Relaxed point defects in RbCN3B4 (P-62m)

Each is one defect in a periodic cell, named by the atoms that it adds and removes. Nearby atoms may have rearranged, and its site needn't be the most stable one. Unless it was free, the lattice is the bulk crystal's, which may come from another functional.

One N vacancy (B36C9N26Rb9, net moment 0.8 μB), relaxed in r2SCAN:
80
Lattice="8.8691 0 -5.6925 -4.4346 7.6809 -5.6925 4.4346 7.6809 5.6925" pbc="T T T"
N 6.625 6.415 -8.55
N 4.432 5.144 -8.542
B 5.902 5.134 -8.546
N 2.245 6.417 -8.53
B 3.698 6.405 -8.538
B 1.502 7.687 -8.535
N 4.435 7.691 -8.539
B 5.908 7.68 -8.542
N 6.623 8.948 -8.536
N 2.252 8.961 -8.538
B 3.701 8.976 -8.537
N 4.44 10.245 -8.536
B 5.902 10.217 -8.535
Rb 7.423 2.692 -5.695
Rb 2.921 5.019 -5.695
Rb 7.489 7.587 -5.695
Rb -1.373 7.701 -5.695
Rb 2.968 10.368 -5.688
Rb 7.275 12.749 -5.688
B 1.472 2.544 -2.854
B -0.718 3.839 -2.86
N 0 5.121 -2.867
B 1.469 5.14 -2.86
B -0.751 6.383 -2.86
N 2.243 6.416 -2.858
B 1.495 7.684 -2.854
C 4.438 0.004 -2.843
B 3.696 1.306 -2.849
N 4.458 2.573 -2.846
B 5.93 2.558 -2.846
C 2.223 3.843 -2.849
B 3.722 3.843 -2.843
C 6.695 3.877 -2.846
B 8.186 3.883 -2.844
C 11.033 3.859 -2.846
B 5.898 5.142 -2.843
B 10.283 5.148 -2.844
N 4.437 5.152 -2.843
B 8.138 6.331 -2.844
B 3.697 6.406 -2.849
N 6.653 6.394 -2.843
N 11.08 6.403 -2.843
C 8.879 7.626 -2.846
C -0.005 7.685 -2.849
N 4.444 7.675 -2.846
B 5.922 7.668 -2.844
B 10.374 7.683 -2.843
N 6.635 8.931 -2.845
B 8.12 8.947 -2.846
B -0.755 8.983 -2.843
N 2.239 8.951 -2.85
B 3.698 8.957 -2.845
B 1.455 10.229 -2.849
N 4.435 10.21 -2.838
B 5.906 10.217 -2.842
N 8.869 10.215 -2.846
B 10.336 10.216 -2.843
N -0.023 10.255 -2.846
B -0.746 11.537 -2.846
C 2.212 11.522 -2.843
B 3.715 11.521 -2.835
C 6.654 11.516 -2.843
B 8.152 11.508 -2.849
B 1.461 12.819 -2.842
N 4.435 12.802 -2.829
B 5.904 12.819 -2.835
B 3.685 14.065 -2.835
Rb 2.826 5.082 -0.002
Rb 7.495 7.607 0.004
Rb 2.886 10.323 -0.002
N 4.417 5.15 2.847
B 3.68 6.399 2.848
N 4.425 7.676 2.846
B 5.908 7.681 2.847
N 2.243 8.943 2.849
N 6.633 8.947 2.843
B 3.699 8.957 2.843
N 4.435 10.211 2.835
C 2.216 11.515 2.844
N 6.624 6.416 2.855
